Relaxed structures from a DFT study of F at the coincidence interface of Cu(111) with bcc Ta(110)

They can include metastable forms and reference structures, such as a clean host or a free molecule. Learned potentials proposed many of the starting structures, and made any amorphous part.

A periodic cell (Cu97FTa40), relaxed in r2SCAN with the first 24 atoms held:
138
Lattice="7.5846 4.379 0 -2.5282 8.7579 0 0.9129 1.7468 23.9855" pbc="T T T"
Ta 0.338 3.872 20.048
Ta 3.619 4.77 20.002
Ta 6.896 5.652 20.015
Ta 4.634 7.392 20.05
Ta -0.975 8.268 20.037
Ta 0.043 10.903 19.997
Ta 3.338 11.817 20.033
Ta 1.357 6.507 20.109
Ta 2.33 9.189 20.098
Ta 5.619 10.016 20.083
Cu 1.108 2.26 22.237
Cu 2.27 4.449 22.222
Cu 5.094 4.63 22.236
Cu 1.385 11.192 22.22
Cu 3.554 6.615 22.31
Cu 6.22 6.824 22.319
Cu 0.084 9.008 22.298
Cu 5.026 13.202 22.303
Cu 4.904 8.844 22.408
Cu 3.815 10.988 22.425
Cu 6.289 11.154 22.401
Cu 7.389 9.021 22.455
Cu 1.112 6.769 22.619
Cu 2.482 8.844 22.604
Cu 2.808 2.108 0.34
Cu 0.251 2.063 0.417
Cu 4.065 4.268 0.407
Cu 6.589 4.258 0.398
Cu -0.971 8.69 0.377
Cu 2.808 10.834 0.419
Cu 1.525 4.23 0.507
Cu 5.312 6.439 0.51
Cu 4.077 8.624 0.518
Cu 1.534 8.669 0.506
Cu 5.35 10.861 0.456
Cu -1.029 4.261 0.592
Cu 2.808 6.406 0.56
Cu 0.248 6.479 0.599
Cu 1.552 1.377 2.474
Cu 2.819 3.553 2.507
Cu 5.341 3.558 2.497
Cu 6.605 5.736 2.518
Cu 1.534 10.14 2.513
Cu 4.052 10.126 2.534
Cu 5.336 12.325 2.498
Cu 0.268 3.538 2.558
Cu -1.026 5.743 2.596
Cu 1.521 5.727 2.59
Cu 4.067 5.727 2.568
Cu 2.779 7.926 2.572
Cu 5.302 7.916 2.594
Cu 0.253 7.951 2.567
Cu 0.284 0.648 4.573
Cu 1.549 2.839 4.569
Cu 4.072 2.844 4.585
Cu 0.245 5.022 4.622
Cu 2.798 5.025 4.611
Cu 5.339 5.029 4.591
Cu -1.015 7.213 4.632
Cu 1.509 7.21 4.635
Cu 4.038 7.212 4.639
Cu 6.582 7.214 4.604
Cu 0.267 9.411 4.599
Cu 2.78 9.402 4.616
Cu 5.29 9.4 4.641
Cu 4.064 11.595 4.591
Cu 0.279 2.125 6.609
Cu 2.793 2.117 6.649
Cu 1.52 4.317 6.634
Cu 4.07 4.317 6.648
Cu 6.599 4.299 6.646
Cu 0.244 6.492 6.707
Cu 2.771 6.503 6.69
Cu 5.318 6.512 6.66
Cu -1.004 8.673 6.684
Cu 1.517 8.672 6.702
Cu 4.026 8.683 6.732
Cu 6.56 8.695 6.675
Cu 2.793 10.86 6.664
Cu 5.298 10.86 6.72
Cu 6.597 5.781 8.636
Cu 1.483 1.401 8.7
Cu 0.269 3.604 8.661
Cu 2.774 3.638 8.66
Cu 5.324 3.565 8.682
Cu 4.062 5.822 8.694
Cu 1.505 10.139 8.72
Cu -0.995 5.793 8.793
Cu 1.53 5.787 8.762
Cu 0.253 7.968 8.79
Cu 5.326 7.996 8.774
Cu 5.279 12.317 8.778
Cu 2.78 7.951 8.856
Cu 4.024 10.126 8.854
Cu 3.938 2.889 10.638
Cu 6.705 7.22 10.691
Cu 1.548 2.915 10.763
Cu 0.335 5 10.832
F 5.243 5.14 10.848
Cu 2.876 5.172 10.816
Cu 0.102 9.515 10.796
Cu 5.199 13.76 10.81
Cu 1.455 7.187 10.945
Cu -1.048 7.336 10.903
Cu 3.885 11.488 10.944
Cu 4.157 7.485 10.952
Cu 2.534 9.406 10.981
Cu 5.478 9.517 10.963
Ta 5.286 5.179 12.864
Ta 0.947 1.682 13.102
Ta 1.968 4.3 13.117
Ta 6.253 7.836 13.146
Ta 1.744 11.275 13.135
Ta -0.285 6.066 13.17
Ta 2.95 6.909 13.198
Ta 0.715 8.659 13.169
Ta 3.999 9.548 13.177
Ta 5.058 12.185 13.185
Ta 0.332 3.876 15.43
Ta 3.626 4.737 15.374
Ta 6.9 5.636 15.378
Ta 4.625 7.363 15.44
Ta 0.069 10.876 15.405
Ta 3.366 11.766 15.422
Ta 1.342 6.497 15.479
Ta -0.932 8.253 15.458
Ta 2.362 9.129 15.467
Ta 5.632 9.999 15.464
Ta 0.957 1.698 17.721
Ta 1.969 4.328 17.732
Ta 5.249 5.203 17.703
Ta 1.707 11.336 17.721
Ta 5.001 12.211 17.747
Ta -0.306 6.064 17.796
Ta 2.978 6.958 17.773
Ta 6.262 7.82 17.75
Ta 0.707 8.701 17.776
Ta 3.985 9.588 17.802

A periodic cell (Cu97FTa40), relaxed in r2SCAN with the first 24 atoms held:
138
Lattice="7.5846 4.379 0 -2.5282 8.7579 0 0.9129 1.7468 23.9855" pbc="T T T"
Ta 0.338 3.872 20.048
Ta 3.619 4.77 20.002
Ta 6.896 5.652 20.015
Ta 4.634 7.392 20.05
Ta -0.975 8.268 20.037
Ta 0.043 10.903 19.997
Ta 3.338 11.817 20.033
Ta 1.357 6.507 20.109
Ta 2.33 9.189 20.098
Ta 5.619 10.016 20.083
Cu 1.108 2.26 22.237
Cu 2.27 4.449 22.222
Cu 5.094 4.63 22.236
Cu 1.385 11.192 22.22
Cu 3.554 6.615 22.31
Cu 6.22 6.824 22.319
Cu 0.084 9.008 22.298
Cu 5.026 13.202 22.303
Cu 4.904 8.844 22.408
Cu 3.815 10.988 22.425
Cu 6.289 11.154 22.401
Cu 7.389 9.021 22.455
Cu 1.112 6.769 22.619
Cu 2.482 8.844 22.604
Cu 2.828 2.078 0.342
Cu 0.27 2.031 0.415
Cu 4.083 4.235 0.406
Cu 6.608 4.225 0.395
Cu -0.951 8.66 0.379
Cu 2.826 10.803 0.42
Cu 1.542 4.198 0.501
Cu 5.331 6.407 0.508
Cu 1.555 8.639 0.511
Cu 4.095 8.589 0.514
Cu 5.373 10.827 0.456
Cu -1.007 4.227 0.596
Cu 0.269 6.45 0.607
Cu 2.824 6.371 0.555
Cu 1.592 1.324 2.472
Cu 2.851 3.496 2.507
Cu 5.378 3.498 2.49
Cu 6.639 5.678 2.51
Cu 1.573 10.082 2.518
Cu 4.092 10.063 2.528
Cu 5.376 12.265 2.492
Cu 0.306 3.479 2.562
Cu -0.986 5.682 2.605
Cu 1.555 5.666 2.594
Cu 4.098 5.665 2.561
Cu 0.293 7.897 2.575
Cu 2.814 7.864 2.572
Cu 5.335 7.853 2.595
Cu 0.343 0.57 4.551
Cu 1.602 2.759 4.583
Cu 4.128 2.761 4.578
Cu 0.3 4.933 4.641
Cu 2.843 4.94 4.619
Cu 5.386 4.944 4.577
Cu -0.958 7.13 4.63
Cu 1.56 7.124 4.644
Cu 4.084 7.12 4.637
Cu 6.634 7.126 4.603
Cu 0.324 9.335 4.607
Cu 2.838 9.313 4.613
Cu 5.348 9.306 4.647
Cu 4.12 11.505 4.574
Cu 0.344 2.02 6.615
Cu 4.131 4.213 6.641
Cu 6.675 4.199 6.593
Cu 2.876 2.021 6.66
Cu 1.59 4.209 6.67
Cu 0.315 6.375 6.719
Cu 2.833 6.386 6.719
Cu 5.377 6.396 6.652
Cu -0.936 8.574 6.671
Cu 1.588 8.562 6.694
Cu 4.1 8.553 6.729
Cu 6.637 8.57 6.701
Cu 2.866 10.746 6.652
Cu 5.374 10.743 6.7
Cu 6.686 5.652 8.619
Cu 2.89 12.204 8.612
Cu 0.366 3.464 8.725
Cu 2.886 3.505 8.694
Cu 4.142 5.677 8.732
Cu 1.603 9.999 8.723
Cu -0.935 10.058 8.688
Cu 5.358 12.192 8.722
Cu -0.922 5.64 8.799
Cu 1.604 5.635 8.83
Cu 0.323 7.824 8.762
Cu 5.42 7.842 8.784
Cu 4.1 9.977 8.802
Cu 2.85 7.801 8.862
Cu 5.503 4.882 10.603
Cu 0.202 9.306 10.728
Cu 1.71 2.797 10.792
Cu 6.796 7.01 10.772
Cu -1.037 7.145 10.84
Cu 4.02 11.391 10.84
Cu 5.371 13.64 10.774
Cu 0.343 4.816 10.908
Cu 2.998 5.1 10.908
Cu 5.421 9.344 10.926
F 1.622 11.493 10.864
Cu 1.404 7.034 10.981
Cu 4.358 7.138 10.962
Cu 2.726 9.098 10.975
Ta 1.688 11.382 12.876
Ta 0.938 1.749 13.102
Ta 5.229 5.294 13.115
Ta 4.972 12.263 13.126
Ta 1.878 4.377 13.174
Ta -0.346 6.13 13.175
Ta 2.947 6.993 13.175
Ta 6.242 7.911 13.152
Ta 0.714 8.738 13.168
Ta 3.988 9.645 13.198
Ta 3.592 4.789 15.402
Ta 6.884 5.683 15.407
Ta -0.964 8.303 15.435
Ta 0.058 10.923 15.371
Ta 3.334 11.82 15.392
Ta 0.3 3.928 15.451
Ta 1.323 6.557 15.47
Ta 4.595 7.426 15.452
Ta 2.333 9.193 15.459
Ta 5.608 10.062 15.476
Ta 0.949 1.718 17.719
Ta 1.961 4.351 17.73
Ta 5.238 5.22 17.716
Ta 1.697 11.355 17.707
Ta 4.991 12.233 17.747
Ta -0.315 6.095 17.796
Ta 2.961 6.984 17.791
Ta 6.249 7.845 17.761
Ta 0.694 8.727 17.764
Ta 3.97 9.614 17.784

A periodic cell (Cu98FTa40), relaxed in r2SCAN with the first 24 atoms held:
139
Lattice="7.5846 4.379 0 -2.5282 8.7579 0 0.9129 1.7468 23.9855" pbc="T T T"
Ta 0.338 3.872 20.048
Ta 3.619 4.77 20.002
Ta 6.896 5.652 20.015
Ta 4.634 7.392 20.05
Ta -0.975 8.268 20.037
Ta 0.043 10.903 19.997
Ta 3.338 11.817 20.033
Ta 1.357 6.507 20.109
Ta 2.33 9.189 20.098
Ta 5.619 10.016 20.083
Cu 1.108 2.26 22.237
Cu 2.27 4.449 22.222
Cu 5.094 4.63 22.236
Cu 1.385 11.192 22.22
Cu 3.554 6.615 22.31
Cu 6.22 6.824 22.319
Cu 0.084 9.008 22.298
Cu 5.026 13.202 22.303
Cu 4.904 8.844 22.408
Cu 3.815 10.988 22.425
Cu 6.289 11.154 22.401
Cu 7.389 9.021 22.455
Cu 1.112 6.769 22.619
Cu 2.482 8.844 22.604
Cu 2.859 2.098 0.328
Cu 0.299 2.05 0.408
Cu 6.64 4.244 0.386
Cu 4.113 4.253 0.398
Cu -0.917 8.679 0.363
Cu 2.859 10.819 0.41
Cu 5.407 10.845 0.442
Cu 1.569 4.217 0.495
Cu 2.852 6.388 0.55
Cu 5.359 6.423 0.505
Cu 4.127 8.604 0.506
Cu 1.585 8.654 0.503
Cu -0.98 4.243 0.595
Cu 0.298 6.463 0.603
Cu 1.653 1.357 2.447
Cu 2.908 3.529 2.486
Cu 5.438 3.532 2.469
Cu 6.697 5.711 2.499
Cu 1.634 10.115 2.494
Cu 4.153 10.095 2.506
Cu 5.439 12.3 2.467
Cu 0.358 3.511 2.553
Cu -0.931 5.713 2.599
Cu 1.608 5.696 2.586
Cu 4.154 5.696 2.553
Cu 0.351 7.925 2.56
Cu 2.872 7.893 2.559
Cu 5.391 7.883 2.593
Cu 0.432 0.621 4.523
Cu 1.684 2.806 4.55
Cu 4.215 2.813 4.542
Cu 4.211 11.557 4.538
Cu 0.375 4.977 4.633
Cu 2.922 4.983 4.598
Cu 5.472 4.99 4.56
Cu -0.872 7.179 4.613
Cu 1.645 7.165 4.629
Cu 4.166 7.16 4.631
Cu 6.712 7.171 4.599
Cu 0.416 9.382 4.567
Cu 2.926 9.36 4.582
Cu 5.428 9.352 4.634
Cu 0.461 2.086 6.589
Cu 2.988 2.087 6.602
Cu 1.693 4.266 6.645
Cu 4.237 4.274 6.612
Cu 6.797 4.269 6.561
Cu -0.804 8.65 6.627
Cu 2.983 10.818 6.595
Cu 0.42 6.438 6.706
Cu 2.944 6.432 6.708
Cu 5.484 6.448 6.654
Cu 1.707 8.619 6.658
Cu 4.206 8.606 6.702
Cu 6.733 8.629 6.695
Cu 5.484 10.81 6.67
Cu 6.835 5.737 8.603
Cu 1.743 10.085 8.638
Cu 3.053 12.301 8.559
Cu 0.485 3.537 8.699
Cu 2.999 3.57 8.656
Cu 4.275 5.732 8.746
Cu 0.475 7.914 8.742
Cu 4.236 10.035 8.732
Cu -0.785 10.14 8.656
Cu 5.552 12.285 8.654
Cu -0.808 5.718 8.786
Cu 1.731 5.698 8.799
Cu 2.988 7.861 8.826
Cu 5.533 7.905 8.793
Cu 1.852 11.626 10.526
Cu 5.69 4.969 10.628
Cu -2.011 9.336 10.706
Cu 0.445 9.503 10.711
Cu 4.286 11.495 10.655
Cu 1.864 2.888 10.804
Cu 0.465 4.912 10.844
Cu 6.932 7.099 10.75
Cu -0.779 7.247 10.827
Cu 3.193 5.043 10.939
Cu 1.656 7.092 10.899
Cu 2.852 9.308 10.887
Cu 5.551 9.433 10.937
Cu 4.409 7.232 10.959
Ta 1.204 11.211 12.965
Ta 5.299 12.276 13.041
Ta 0.886 1.772 13.072
Ta 5.126 5.29 13.134
Ta 6.15 7.831 13.124
Ta 0.639 8.572 13.113
Ta 1.87 4.42 13.153
Ta -0.368 5.995 13.163
Ta 2.978 6.991 13.17
Ta 4.003 9.55 13.206
F 3.237 11.775 13.215
Ta 3.559 4.763 15.432
Ta 6.864 5.642 15.4
Ta 2.29 9.152 15.447
Ta 0.003 10.893 15.422
Ta 0.26 3.896 15.455
Ta 1.312 6.521 15.485
Ta 4.576 7.395 15.459
Ta -0.963 8.258 15.46
Ta 5.582 10.024 15.48
Ta 3.312 11.782 15.459
Ta 0.929 1.708 17.72
Ta 1.95 4.343 17.749
Ta 5.232 5.202 17.723
Ta 1.684 11.337 17.734
Ta -0.334 6.075 17.808
Ta 2.957 6.972 17.79
Ta 6.23 7.835 17.767
Ta 0.684 8.705 17.77
Ta 3.955 9.604 17.787
Ta 4.98 12.219 17.754

A periodic cell (Cu98FTa40), relaxed in r2SCAN with the first 24 atoms held:
139
Lattice="7.5846 4.379 0 -2.5282 8.7579 0 0.9129 1.7468 23.9855" pbc="T T T"
Ta 0.338 3.872 20.048
Ta 3.619 4.77 20.002
Ta 6.896 5.652 20.015
Ta 4.634 7.392 20.05
Ta -0.975 8.268 20.037
Ta 0.043 10.903 19.997
Ta 3.338 11.817 20.033
Ta 1.357 6.507 20.109
Ta 2.33 9.189 20.098
Ta 5.619 10.016 20.083
Cu 1.108 2.26 22.237
Cu 2.27 4.449 22.222
Cu 5.094 4.63 22.236
Cu 1.385 11.192 22.22
Cu 3.554 6.615 22.31
Cu 6.22 6.824 22.319
Cu 0.084 9.008 22.298
Cu 5.026 13.202 22.303
Cu 4.904 8.844 22.408
Cu 3.815 10.988 22.425
Cu 6.289 11.154 22.401
Cu 7.389 9.021 22.455
Cu 1.112 6.769 22.619
Cu 2.482 8.844 22.604
Cu 2.78 2.088 0.335
Cu 0.223 2.041 0.41
Cu 4.037 4.246 0.399
Cu 6.56 4.237 0.39
Cu -1.001 8.671 0.373
Cu 2.777 10.813 0.411
Cu 1.497 4.207 0.498
Cu 5.284 6.42 0.5
Cu 4.049 8.603 0.51
Cu 1.505 8.652 0.497
Cu 5.321 10.841 0.453
Cu -1.056 4.242 0.58
Cu 2.781 6.382 0.55
Cu 0.218 6.465 0.587
Cu 1.499 1.341 2.465
Cu 0.219 3.499 2.544
Cu 2.765 3.514 2.494
Cu 5.287 3.519 2.479
Cu 4.016 5.687 2.547
Cu 6.553 5.699 2.503
Cu 1.48 10.102 2.501
Cu 3.999 10.088 2.518
Cu 5.281 12.29 2.486
Cu -1.078 5.707 2.58
Cu 1.467 5.689 2.568
Cu 0.197 7.917 2.55
Cu 2.727 7.887 2.552
Cu 5.251 7.878 2.577
Cu 0.205 0.599 4.557
Cu 1.472 2.784 4.561
Cu 3.995 2.786 4.56
Cu 0.169 4.969 4.599
Cu 2.717 4.972 4.581
Cu 5.261 4.974 4.563
Cu -1.1 7.165 4.605
Cu 1.428 7.159 4.603
Cu 3.96 7.157 4.61
Cu 6.51 7.161 4.583
Cu 2.703 9.342 4.593
Cu 5.213 9.346 4.62
Cu 0.187 9.357 4.585
Cu 3.982 11.54 4.566
Cu 2.701 2.043 6.631
Cu 0.176 2.059 6.604
Cu 3.965 4.247 6.6
Cu 6.494 4.229 6.611
Cu 1.419 4.25 6.611
Cu 2.66 6.438 6.649
Cu 5.223 6.443 6.619
Cu 6.465 8.626 6.649
Cu 2.691 10.78 6.635
Cu 0.129 6.432 6.657
Cu -1.112 8.611 6.664
Cu 1.413 8.6 6.676
Cu 3.927 8.605 6.707
Cu 5.186 10.795 6.688
Cu 2.655 3.539 8.617
Cu 5.189 3.453 8.625
Cu 3.929 5.747 8.62
Cu 6.476 5.682 8.616
Cu 1.372 1.323 8.686
Cu 0.138 3.524 8.663
Cu 1.362 5.718 8.691
Cu 5.22 7.907 8.734
Cu 1.393 10.035 8.711
Cu 6.45 10.09 8.743
Cu 0.128 7.883 8.757
Cu 2.656 7.867 8.835
Cu 3.902 10.044 8.823
Cu 5.158 12.241 8.753
Cu 5.122 4.909 10.529
Cu 3.799 2.792 10.643
Cu 2.679 5.067 10.643
Cu 1.402 2.834 10.717
Cu 6.523 7.035 10.7
Cu 0.124 4.905 10.809
Cu -1.153 7.212 10.832
Cu 0.002 9.404 10.766
Cu 5.09 13.659 10.825
Cu 1.349 7.093 10.94
Cu 4.093 7.222 10.88
Cu 5.262 9.421 10.872
Cu 3.745 11.492 10.942
Cu 2.518 9.29 10.963
Ta 1.652 4.285 13.028
Ta 5.75 5.337 12.968
Ta 1.013 1.648 13.084
Ta 6.319 7.975 13.098
Ta 0.81 8.719 13.134
Ta 1.848 11.253 13.146
F 3.72 4.76 13.209
Ta -0.271 6.181 13.153
Ta 2.95 6.992 13.201
Ta 3.981 9.549 13.166
Ta 5.077 12.133 13.162
Ta 3.646 4.765 15.448
Ta 6.956 5.654 15.427
Ta 4.665 7.393 15.434
Ta 0.095 10.906 15.399
Ta 3.403 11.78 15.448
Ta 0.337 3.912 15.452
Ta 1.372 6.521 15.479
Ta -0.888 8.274 15.46
Ta 2.382 9.149 15.47
Ta 5.643 10.025 15.479
Ta 0.98 1.706 17.722
Ta 1.978 4.34 17.742
Ta 5.264 5.215 17.73
Ta 1.714 11.348 17.728
Ta -0.288 6.082 17.806
Ta 2.993 6.963 17.776
Ta 6.27 7.84 17.757
Ta 0.726 8.707 17.782
Ta 3.991 9.596 17.797
Ta 5.014 12.216 17.765

A periodic cell (Cu97FTa40), relaxed in r2SCAN with the first 24 atoms held:
138
Lattice="7.5846 4.379 0 -2.5282 8.7579 0 0.9129 1.7468 23.9855" pbc="T T T"
Ta 0.338 3.872 20.048
Ta 3.619 4.77 20.002
Ta 6.896 5.652 20.015
Ta 4.634 7.392 20.05
Ta -0.975 8.268 20.037
Ta 0.043 10.903 19.997
Ta 3.338 11.817 20.033
Ta 1.357 6.507 20.109
Ta 2.33 9.189 20.098
Ta 5.619 10.016 20.083
Cu 1.108 2.26 22.237
Cu 2.27 4.449 22.222
Cu 5.094 4.63 22.236
Cu 1.385 11.192 22.22
Cu 3.554 6.615 22.31
Cu 6.22 6.824 22.319
Cu 0.084 9.008 22.298
Cu 5.026 13.202 22.303
Cu 4.904 8.844 22.408
Cu 3.815 10.988 22.425
Cu 6.289 11.154 22.401
Cu 7.389 9.021 22.455
Cu 1.112 6.769 22.619
Cu 2.482 8.844 22.604
Cu 2.818 2.107 0.336
Cu 0.261 2.063 0.414
Cu 4.074 4.266 0.401
Cu 6.6 4.256 0.395
Cu -0.963 8.689 0.375
Cu 2.816 10.831 0.418
Cu 1.534 4.23 0.502
Cu 5.322 6.439 0.505
Cu 4.087 8.622 0.514
Cu 1.542 8.666 0.505
Cu 5.361 10.86 0.455
Cu -1.019 4.261 0.594
Cu 2.816 6.402 0.555
Cu 0.255 6.48 0.601
Cu 1.573 1.377 2.469
Cu 2.837 3.55 2.497
Cu 5.36 3.553 2.485
Cu 6.625 5.736 2.509
Cu 1.55 10.132 2.51
Cu 4.07 10.12 2.53
Cu 5.355 12.322 2.495
Cu 0.289 3.538 2.554
Cu -1.011 5.742 2.604
Cu 1.536 5.725 2.585
Cu 4.086 5.724 2.553
Cu 0.266 7.95 2.571
Cu 2.794 7.92 2.563
Cu 5.32 7.914 2.593
Cu 0.315 0.651 4.562
Cu 1.579 2.84 4.566
Cu 4.101 2.835 4.563
Cu 0.269 5.022 4.626
Cu 2.822 5.023 4.59
Cu 5.367 5.025 4.568
Cu -0.994 7.215 4.645
Cu 1.527 7.206 4.632
Cu 4.059 7.208 4.622
Cu 6.614 7.216 4.596
Cu 0.291 9.407 4.608
Cu 2.804 9.388 4.609
Cu 5.315 9.397 4.65
Cu 4.09 11.588 4.578
Cu 0.323 2.132 6.605
Cu 2.838 2.116 6.644
Cu 1.56 4.324 6.625
Cu 4.103 4.306 6.609
Cu 6.639 4.298 6.61
Cu 5.351 6.511 6.621
Cu 2.825 10.841 6.641
Cu 0.27 6.494 6.718
Cu 2.796 6.497 6.672
Cu -0.978 8.681 6.703
Cu 1.546 8.663 6.709
Cu 4.06 8.664 6.731
Cu 6.596 8.695 6.687
Cu 5.327 10.864 6.727
Cu 2.82 3.63 8.642
Cu 4.086 5.815 8.636
Cu 6.656 5.784 8.586
Cu 2.857 12.299 8.617
Cu 1.533 1.412 8.724
Cu 0.326 3.607 8.663
Cu 1.557 10.136 8.728
Cu -0.968 5.803 8.816
Cu 1.561 5.782 8.771
Cu 0.27 7.983 8.809
Cu 5.378 7.976 8.775
Cu 4.078 10.098 8.825
Cu 5.316 12.342 8.818
Cu 2.819 7.931 8.862
Cu 5.381 5.067 10.475
Cu 4.053 2.985 10.623
Cu 6.783 7.151 10.66
Cu 1.652 2.935 10.766
Cu 0.357 4.934 10.838
Cu 2.98 5.203 10.843
Cu 0.202 9.561 10.794
Cu 1.437 7.133 10.938
Cu -1.007 7.373 10.909
Cu 3.87 11.405 10.9
Cu 4.329 7.336 10.976
Cu 2.619 9.281 10.972
Cu 5.481 9.536 10.969
F 7.276 4.874 11.833
Ta 0.97 1.677 13.092
Ta 1.962 4.313 13.11
Ta 5.194 5.195 13.068
Ta 6.252 7.852 13.125
Ta 1.726 11.253 13.101
Ta -0.301 6.057 13.153
Ta 2.945 6.931 13.169
Ta 0.698 8.643 13.169
Ta 3.996 9.526 13.185
Ta 5.038 12.076 13.25
Ta 0.337 3.87 15.412
Ta 3.616 4.744 15.391
Ta 6.897 5.635 15.393
Ta 4.619 7.359 15.446
Ta 0.07 10.871 15.396
Ta 3.351 11.742 15.432
Ta 1.335 6.493 15.472
Ta -0.939 8.239 15.469
Ta 2.349 9.119 15.475
Ta 5.635 9.985 15.471
Ta 0.958 1.695 17.718
Ta 1.97 4.327 17.724
Ta 5.245 5.2 17.713
Ta 1.705 11.326 17.724
Ta -0.304 6.064 17.802
Ta 2.972 6.957 17.779
Ta 6.264 7.824 17.751
Ta 0.698 8.693 17.777
Ta 3.982 9.58 17.799
Ta 4.999 12.203 17.758

A periodic cell (Cu97FTa40), relaxed in r2SCAN with the first 24 atoms held:
138
Lattice="7.5846 4.379 0 -2.5282 8.7579 0 0.9129 1.7468 23.9855" pbc="T T T"
Ta 0.338 3.872 20.048
Ta 3.619 4.77 20.002
Ta 6.896 5.652 20.015
Ta 4.634 7.392 20.05
Ta -0.975 8.268 20.037
Ta 0.043 10.903 19.997
Ta 3.338 11.817 20.033
Ta 1.357 6.507 20.109
Ta 2.33 9.189 20.098
Ta 5.619 10.016 20.083
Cu 1.108 2.26 22.237
Cu 2.27 4.449 22.222
Cu 5.094 4.63 22.236
Cu 1.385 11.192 22.22
Cu 3.554 6.615 22.31
Cu 6.22 6.824 22.319
Cu 0.084 9.008 22.298
Cu 5.026 13.202 22.303
Cu 4.904 8.844 22.408
Cu 3.815 10.988 22.425
Cu 6.289 11.154 22.401
Cu 7.389 9.021 22.455
Cu 1.112 6.769 22.619
Cu 2.482 8.844 22.604
Cu 2.843 2.08 0.335
Cu 0.283 2.034 0.411
Cu 4.098 4.239 0.402
Cu 6.624 4.228 0.392
Cu -0.935 8.662 0.373
Cu 2.842 10.805 0.417
Cu 1.554 4.199 0.496
Cu 5.345 6.41 0.509
Cu 1.568 8.638 0.511
Cu 4.111 8.592 0.513
Cu 5.387 10.83 0.453
Cu -0.995 4.231 0.599
Cu 0.281 6.449 0.608
Cu 2.838 6.373 0.551
Cu 1.621 1.327 2.46
Cu 2.88 3.501 2.492
Cu 5.408 3.505 2.482
Cu 6.669 5.685 2.506
Cu 1.602 10.085 2.507
Cu 4.12 10.067 2.526
Cu 5.407 12.271 2.486
Cu 0.33 3.483 2.557
Cu -0.964 5.686 2.611
Cu 1.579 5.667 2.587
Cu 4.125 5.672 2.56
Cu 0.319 7.895 2.574
Cu 2.841 7.865 2.57
Cu 5.36 7.859 2.603
Cu 0.387 0.581 4.546
Cu 1.643 2.766 4.56
Cu 4.17 2.77 4.556
Cu 0.333 4.938 4.638
Cu 2.881 4.946 4.604
Cu 5.431 4.957 4.569
Cu -0.92 7.136 4.641
Cu 1.599 7.12 4.639
Cu 4.123 7.129 4.649
Cu 6.672 7.136 4.608
Cu 0.366 9.335 4.585
Cu 2.878 9.318 4.603
Cu 4.166 11.518 4.564
Cu 5.383 9.318 4.661
Cu 0.404 2.039 6.604
Cu 1.636 4.216 6.65
Cu 4.187 4.227 6.608
Cu 0.403 10.78 6.618
Cu 2.925 10.761 6.619
Cu 4.209 12.977 6.588
Cu 0.364 6.379 6.728
Cu 2.89 6.382 6.721
Cu 5.431 6.411 6.666
Cu -0.871 8.587 6.664
Cu 1.639 8.557 6.673
Cu 4.147 8.574 6.744
Cu 6.681 8.586 6.711
Cu 5.418 10.763 6.723
Cu 2.932 3.511 8.626
Cu 6.767 5.672 8.62
Cu 2.978 12.225 8.575
Cu 0.416 3.48 8.722
Cu 4.222 5.672 8.745
Cu 1.694 9.998 8.663
Cu -0.86 10.071 8.667
Cu 5.439 12.218 8.738
Cu 1.671 5.631 8.83
Cu -0.879 5.674 8.821
Cu 0.4 7.843 8.773
Cu 2.93 7.789 8.833
Cu 5.47 7.867 8.812
Cu 4.165 10.02 8.861
Cu 1.708 11.561 10.492
Cu 5.632 4.852 10.603
Cu 0.363 9.454 10.717
Cu 1.811 2.848 10.802
Cu 6.861 6.978 10.776
Cu -0.896 7.215 10.848
Cu 5.519 13.668 10.752
Cu 0.374 4.798 10.897
Cu 3.172 5.002 10.947
Cu 2.713 9.045 10.917
Cu 5.523 9.373 10.939
Cu 1.52 6.935 10.964
Cu 4.385 7.184 10.983
F 3.631 11.142 11.854
Ta 0.929 1.741 13.089
Ta 5.176 5.295 13.105
Ta 6.224 7.881 13.142
Ta 0.68 8.68 13.133
Ta 1.607 11.35 13.073
Ta 4.974 12.249 13.097
Ta 1.887 4.371 13.151
Ta -0.38 6.095 13.175
Ta 2.937 6.97 13.186
Ta 3.978 9.527 13.25
Ta 0.289 3.913 15.445
Ta 3.579 4.774 15.42
Ta 6.88 5.665 15.388
Ta -0.973 8.285 15.423
Ta 0.046 10.914 15.389
Ta 3.328 11.807 15.407
Ta 1.302 6.536 15.476
Ta 4.592 7.405 15.461
Ta 2.313 9.158 15.463
Ta 5.596 10.039 15.484
Ta 0.947 1.712 17.71
Ta 1.953 4.345 17.737
Ta 5.237 5.22 17.718
Ta 1.692 11.346 17.717
Ta 4.988 12.227 17.743
Ta -0.329 6.083 17.796
Ta 2.954 6.975 17.789
Ta 6.249 7.84 17.769
Ta 0.687 8.713 17.765
Ta 3.967 9.602 17.794
